Relaxed structures: Fd-3m Si(110) on F-43m GaAs(100)

3 cells of Si(110) on 4 of GaAs(100), with [001] along [001]; the film is strained by +4.0% and −1.9% in the plane and −0.9% along its normal. The learned potential PET-MAD placed the film on the substrate, for up to three pairs of terminations. DFT then relaxed up to 6 Å on each side of the interface, with the rest of the substrate held and the rest of the film rigid, and the same atoms of each slab alone.

The interface (As32Ga32H6Si72), relaxed in r2SCAN+rVV10:
142
Lattice="3.9949 3.9949 0 -7.9899 7.9899 0 0 0 60.48" pbc="T T F"
As 0.002 5.972 7.186
As -3.993 9.967 7.186
Ga -1.498 5.989 8.971
Ga 1.494 5.989 8.978
Ga -5.493 9.984 8.971
Ga -2.501 9.984 8.978
As -1.999 3.994 10.297
As 1.998 3.991 10.299
As -5.993 7.989 10.297
As -1.997 7.986 10.299
Ga 0 0.022 11.731
Ga -3.995 4.017 11.731
Ga -0.001 3.974 11.73
Ga -3.996 7.969 11.73
As 0 1.997 13.145
As -3.995 5.992 13.145
As 0 5.992 13.145
As -3.995 9.987 13.145
Ga -1.998 1.998 14.558
Ga 1.997 1.998 14.558
Ga -5.992 5.992 14.558
Ga -1.998 5.992 14.558
As -1.998 3.995 15.97
As 1.997 3.995 15.97
As -5.992 7.99 15.97
As -1.998 7.99 15.97
Ga 0 0 17.383
Ga -3.995 3.995 17.383
Ga 0 3.995 17.383
Ga -3.995 7.99 17.383
As 0 1.997 18.795
As -3.995 5.992 18.795
As 0 5.992 18.795
As -3.995 9.987 18.795
Ga -1.998 1.998 20.208
Ga 1.998 1.997 20.208
Ga -5.992 5.992 20.208
Ga -1.998 5.992 20.208
As -1.998 3.995 21.62
As 1.997 3.995 21.62
As -5.992 7.99 21.62
As -1.998 7.99 21.62
Ga 0 0 23.032
Ga -3.995 3.995 23.032
Ga 0 3.995 23.032
Ga -3.995 7.99 23.032
As -0.091 1.997 24.412
As -3.933 9.991 24.424
As -3.912 5.97 24.454
As -0.057 6.015 24.488
Ga 1.968 2.022 25.666
Ga -1.899 9.851 25.834
Ga 1.929 6.018 25.9
Ga -2.002 6.051 26.036
As -5.881 7.988 26.982
As 1.805 3.902 27.202
As -1.966 3.982 27.402
As -2.05 8.076 27.525
Ga 0.004 0.137 28.042
Ga -4.316 8.5 28.809
Ga -0.04 3.684 28.922
Ga -3.899 4.092 28.888
As 0.45 1.46 29.883
As -4.142 6.339 29.924
Si -4.503 9.977 30.896
Si 0.06 6.919 31.043
Si 0.558 4.657 31.05
Si 2.89 4.29 31.191
Si -2.268 7.235 31.349
Si -2.151 9.643 31.296
Si -0.44 3.581 32.946
Si -5.638 8.967 32.913
Si -2.804 3.92 32.965
Si -0.039 1.241 33.067
Si -5.365 6.641 33.236
Si -3.077 6.244 33.268
Si 0.571 4.572 34.908
Si 0.306 6.92 34.942
Si -4.755 9.931 34.929
Si 2.938 4.279 34.977
Si -2.008 7.283 35.05
Si -2.438 9.603 35.033
Si -0.065 1.271 36.881
Si -0.394 3.607 36.881
Si -2.728 3.934 36.881
Si -3.057 6.27 36.881
Si -5.391 6.598 36.881
Si -5.72 8.933 36.881
Si 2.935 4.272 38.784
Si 0.601 4.6 38.784
Si 0.272 6.936 38.784
Si -2.062 7.263 38.784
Si -2.391 9.599 38.784
Si -4.725 9.927 38.784
Si -0.065 1.271 40.687
Si -0.394 3.607 40.687
Si -2.728 3.934 40.687
Si -3.057 6.27 40.687
Si -5.391 6.598 40.687
Si -5.72 8.933 40.687
Si 2.935 4.272 42.59
Si 0.601 4.6 42.59
Si 0.272 6.936 42.59
Si -2.062 7.263 42.59
Si -2.391 9.599 42.59
Si -4.725 9.927 42.59
Si -0.065 1.271 44.493
Si -0.394 3.607 44.493
Si -2.728 3.934 44.493
Si -3.057 6.27 44.493
Si -5.391 6.598 44.493
Si -5.72 8.933 44.493
Si 2.935 4.272 46.396
Si 0.601 4.6 46.396
Si 0.272 6.936 46.396
Si -2.062 7.263 46.396
Si -2.391 9.599 46.396
Si -4.725 9.927 46.396
Si -0.063 1.273 48.291
Si -0.394 3.605 48.292
Si -2.727 3.937 48.291
Si -3.057 6.268 48.292
Si -5.39 6.6 48.291
Si -5.72 8.932 48.292
Si 2.934 4.268 50.184
Si 0.608 4.605 50.184
Si 0.271 6.931 50.184
Si -2.055 7.268 50.184
Si -2.393 9.594 50.184
Si -4.719 9.931 50.184
Si -0.046 1.287 52.045
Si -0.406 3.592 52.044
Si -2.709 3.95 52.045
Si -3.069 6.255 52.044
Si -5.372 6.614 52.045
Si -5.732 8.918 52.044
H -0.62 0.718 53.303
H -3.283 3.381 53.303
H 0.166 4.164 53.301
H -5.946 6.044 53.303
H -2.498 6.828 53.301
H -5.161 9.491 53.301

The strained slab of Fd-3m Si(110) alone (H6Si72), relaxed in r2SCAN+rVV10:
78
Lattice="3.9949 3.9949 0 -7.9899 7.9899 0 0 0 35.84" pbc="T T F"
Si 2.998 4.34 6.804
Si 0.335 7.003 6.804
Si -2.328 9.666 6.804
Si 0.854 4.859 7.476
Si -1.809 7.522 7.476
Si -4.472 10.186 7.476
Si -0.09 1.251 8.797
Si -0.45 3.554 8.839
Si -2.753 3.914 8.797
Si -3.113 6.217 8.839
Si -5.416 6.577 8.797
Si -5.777 8.88 8.839
Si 2.94 4.28 10.718
Si 0.607 4.611 10.72
Si 0.276 6.943 10.718
Si -2.056 7.274 10.72
Si -2.387 9.607 10.718
Si -4.719 9.938 10.72
Si -0.066 1.275 12.627
Si -0.396 3.611 12.627
Si -2.73 3.938 12.627
Si -3.059 6.274 12.627
Si -5.393 6.602 12.627
Si -5.722 8.937 12.627
Si 2.934 4.276 14.53
Si 0.599 4.604 14.53
Si 0.27 6.94 14.53
Si -2.064 7.267 14.53
Si -2.393 9.603 14.53
Si -4.727 9.931 14.53
Si -0.066 1.275 16.433
Si -0.396 3.611 16.433
Si -2.73 3.938 16.433
Si -3.059 6.274 16.433
Si -5.393 6.602 16.433
Si -5.722 8.937 16.433
Si 2.934 4.276 18.336
Si 0.599 4.604 18.336
Si 0.27 6.94 18.336
Si -2.064 7.267 18.336
Si -2.393 9.603 18.336
Si -4.727 9.931 18.336
Si -0.066 1.275 20.239
Si -0.396 3.611 20.239
Si -2.73 3.938 20.239
Si -3.059 6.274 20.239
Si -5.393 6.602 20.239
Si -5.722 8.937 20.239
Si 2.934 4.276 22.142
Si 0.599 4.604 22.142
Si 0.27 6.94 22.142
Si -2.064 7.267 22.142
Si -2.393 9.603 22.142
Si -4.727 9.931 22.142
Si -0.065 1.277 24.037
Si -0.396 3.609 24.038
Si -2.728 3.941 24.037
Si -3.059 6.272 24.038
Si -5.392 6.604 24.037
Si -5.722 8.936 24.038
Si 2.932 4.272 25.93
Si 0.606 4.609 25.93
Si 0.269 6.935 25.93
Si -2.057 7.272 25.93
Si -2.395 9.598 25.93
Si -4.72 9.935 25.93
Si -0.048 1.291 27.791
Si -0.407 3.596 27.791
Si -2.711 3.954 27.791
Si -3.071 6.259 27.791
Si -5.374 6.618 27.791
Si -5.734 8.922 27.791
H -0.621 0.722 29.049
H -3.285 3.385 29.049
H 0.164 4.168 29.047
H -5.948 6.048 29.049
H -2.499 6.832 29.047
H -5.163 9.495 29.047

The interface (As32Ga32H6Si72), relaxed in r2SCAN+rVV10:
142
Lattice="3.9949 3.9949 0 -7.9899 7.9899 0 0 0 57.6" pbc="T T F"
Ga 0.001 -0.001 6.629
Ga -3.994 3.994 6.629
As -0.006 2.286 6.723
As -0.003 5.702 6.723
As -4.001 6.281 6.723
As -3.998 9.697 6.723
Ga 1.994 1.995 8.231
Ga -2.001 5.99 8.231
Ga 1.993 5.991 8.23
Ga -2.002 9.986 8.23
As -2 3.992 9.679
As 1.999 3.991 9.677
As -5.995 7.987 9.679
As -1.996 7.986 9.677
Ga 0 0 11.086
Ga -3.995 3.995 11.086
Ga 0 3.995 11.086
Ga -3.995 7.99 11.086
As 0 1.997 12.498
As -3.995 5.992 12.498
As 0 5.992 12.498
As -3.995 9.987 12.498
Ga -1.998 1.998 13.911
Ga 1.997 1.998 13.911
Ga -5.992 5.992 13.911
Ga -1.998 5.992 13.911
As -1.998 3.995 15.323
As 1.997 3.995 15.323
As -5.992 7.99 15.323
As -1.998 7.99 15.323
Ga 0 0 16.736
Ga -3.995 3.995 16.736
Ga 0 3.995 16.736
Ga -3.995 7.99 16.736
As 0 1.997 18.148
As -3.995 5.992 18.148
As 0 5.992 18.148
As -3.995 9.987 18.148
Ga -1.998 1.998 19.561
Ga 1.998 1.997 19.561
Ga -5.992 5.992 19.561
Ga -1.998 5.992 19.561
As -1.998 3.995 20.973
As 1.997 3.995 20.973
As -5.992 7.99 20.973
As -1.998 7.99 20.973
Ga 0.001 4.02 22.339
Ga -4.004 4.02 22.399
Ga -3.992 7.976 22.406
Ga -3.987 11.967 22.386
As -0.063 2.035 23.705
As -0.021 5.988 23.766
As -3.964 9.972 23.838
As -4.008 5.993 23.871
Ga 1.922 2.003 25.087
Ga -1.963 5.917 25.234
Ga 1.956 5.99 25.172
Ga -5.985 5.991 25.365
As 2.454 4.044 26.513
As -1.59 3.912 26.632
As -6.138 8.14 26.613
As -1.883 7.841 26.668
Ga 0.487 2.916 27.635
Ga -4.033 8.098 27.766
Si -2.471 3.229 28.719
Si 0.475 0.513 28.76
Si 2.153 4.911 28.807
Si -0.726 7.836 28.807
Si -3.323 10.109 29.022
Si -4.932 6.158 29.054
Si 0.995 3.818 30.618
Si -1.345 4.241 30.607
Si 1.414 1.494 30.736
Si -1.664 6.604 30.672
Si -3.964 6.931 30.987
Si -4.256 9.254 30.964
Si -2.275 3.243 32.599
Si 1.996 4.876 32.589
Si -0.621 7.513 32.63
Si 0.352 0.589 32.655
Si -4.963 5.839 32.763
Si -3.271 10.271 32.777
Si 1.363 1.557 34.575
Si 1.034 3.892 34.575
Si -1.3 4.22 34.575
Si -1.629 6.556 34.575
Si -3.963 6.883 34.575
Si -4.292 9.219 34.575
Si 0.368 0.563 36.479
Si -2.295 3.227 36.479
Si 2.029 4.886 36.478
Si -4.958 5.89 36.479
Si -0.634 7.549 36.478
Si -3.297 10.213 36.478
Si 1.363 1.557 38.381
Si 1.034 3.892 38.382
Si -1.3 4.22 38.381
Si -1.629 6.556 38.382
Si -3.963 6.883 38.381
Si -4.292 9.219 38.382
Si 0.368 0.563 40.285
Si -2.295 3.227 40.285
Si 2.029 4.886 40.285
Si -4.958 5.89 40.285
Si -0.634 7.549 40.285
Si -3.297 10.213 40.285
Si 1.363 1.557 42.188
Si 1.034 3.892 42.188
Si -1.3 4.22 42.188
Si -1.629 6.556 42.188
Si -3.963 6.883 42.188
Si -4.292 9.219 42.188
Si 0.368 0.563 44.091
Si -2.295 3.227 44.091
Si 2.029 4.886 44.091
Si -4.958 5.89 44.091
Si -0.634 7.549 44.091
Si -3.297 10.213 44.091
Si 1.365 1.559 45.985
Si 1.034 3.891 45.987
Si -1.298 4.223 45.985
Si -1.629 6.554 45.987
Si -3.962 6.886 45.985
Si -4.292 9.217 45.987
Si 0.367 0.559 47.879
Si -2.296 3.222 47.879
Si 2.036 4.891 47.879
Si -4.96 5.885 47.879
Si -0.627 7.554 47.879
Si -3.291 10.217 47.879
Si 1.382 1.573 49.739
Si 1.022 3.878 49.739
Si -1.281 4.236 49.739
Si -1.641 6.541 49.739
Si -3.944 6.899 49.739
Si -4.304 9.204 49.739
H 0.808 1.003 50.998
H -1.855 3.667 50.998
H 1.594 4.45 50.996
H -4.518 6.33 50.998
H -1.07 7.113 50.996
H -3.733 9.777 50.996
